Relaxed structures from a DFT study of a 5-layer stack of WS2 in AbA CaC AcA BaB AbA stacking; sites lettered from the bottom, anions in capitals

They can include metastable forms, forms that only their symmetry keeps from distorting, and reference structures, such as a clean host or a free molecule. Many lattices were held, and may come from another functional.

A free-standing sheet (10 S and 5 W atoms), relaxed in r2SCAN+rVV10:
15
Lattice="2.7482 -1.5867 0 2.7482 1.5867 0 0 0 43" pbc="T T F"
S 0 0 7.424
W 1.832 0 8.989
S 0 0 10.553
S 3.664 0 13.681
W 0 0 15.246
S 3.664 0 16.811
S 0 0 19.937
W 3.664 0 21.502
S 0 0 23.066
S 1.832 0 26.184
W 0 0 27.749
S 1.832 0 29.314
S 0 0 32.45
W 1.832 0 34.015
S 0 0 35.58

A free-standing sheet (10 S and 5 W atoms), relaxed in rev-vdW-DF2:
15
Lattice="2.7455 -1.5851 0 2.7455 1.5851 0 0 0 43" pbc="T T F"
S 0 0 7.498
W 1.83 0 9.077
S 0 0 10.655
S 3.661 0 13.707
W 0 0 15.286
S 3.661 0 16.866
S 0 0 19.921
W 3.661 0 21.502
S 0 0 23.08
S 1.83 0 26.13
W 0 0 27.71
S 1.83 0 29.29
S 0 0 32.346
W 1.83 0 33.926
S 0 0 35.505

A free-standing sheet (2 S and 1 W atoms), relaxed in rev-vdW-DF2:
3
Lattice="2.7455 -1.5851 0 2.7455 1.5851 0 0 0 43" pbc="T T F"
S 0 0 19.922
W 1.83 0 21.5
S 0 0 23.078

A free-standing sheet (10 S and 5 W atoms), relaxed in optB86b-vdW:
15
Lattice="2.7439 -1.5842 0 2.7439 1.5842 0 0 0 43" pbc="T T F"
S 0 0 7.459
W 1.829 0 9.038
S 0 0 10.618
S 3.659 0 13.686
W 0 0 15.266
S 3.659 0 16.846
S 0 0 19.921
W 3.659 0 21.502
S 0 0 23.081
S 1.829 0 26.148
W 0 0 27.728
S 1.829 0 29.309
S 0 0 32.385
W 1.829 0 33.966
S 0 0 35.545

A free-standing sheet (10 S and 5 W atoms), relaxed in LDA:
15
Lattice="2.7114 -1.5654 0 2.7114 1.5654 0 0 0 43" pbc="T T F"
S 0 0 7.782
W 1.808 0 9.347
S 0 0 10.913
S 3.615 0 13.851
W 0 0 15.417
S 3.615 0 16.984
S 0 0 19.936
W 3.615 0 21.503
S 0 0 23.068
S 1.808 0 26.01
W 0 0 27.576
S 1.808 0 29.143
S 0 0 32.091
W 1.808 0 33.658
S 0 0 35.223

A free-standing sheet (2 S and 1 W atoms), relaxed in LDA:
3
Lattice="2.7114 -1.5654 0 2.7114 1.5654 0 0 0 43" pbc="T T F"
S 0 0 19.935
W 1.808 0 21.5
S 0 0 23.065
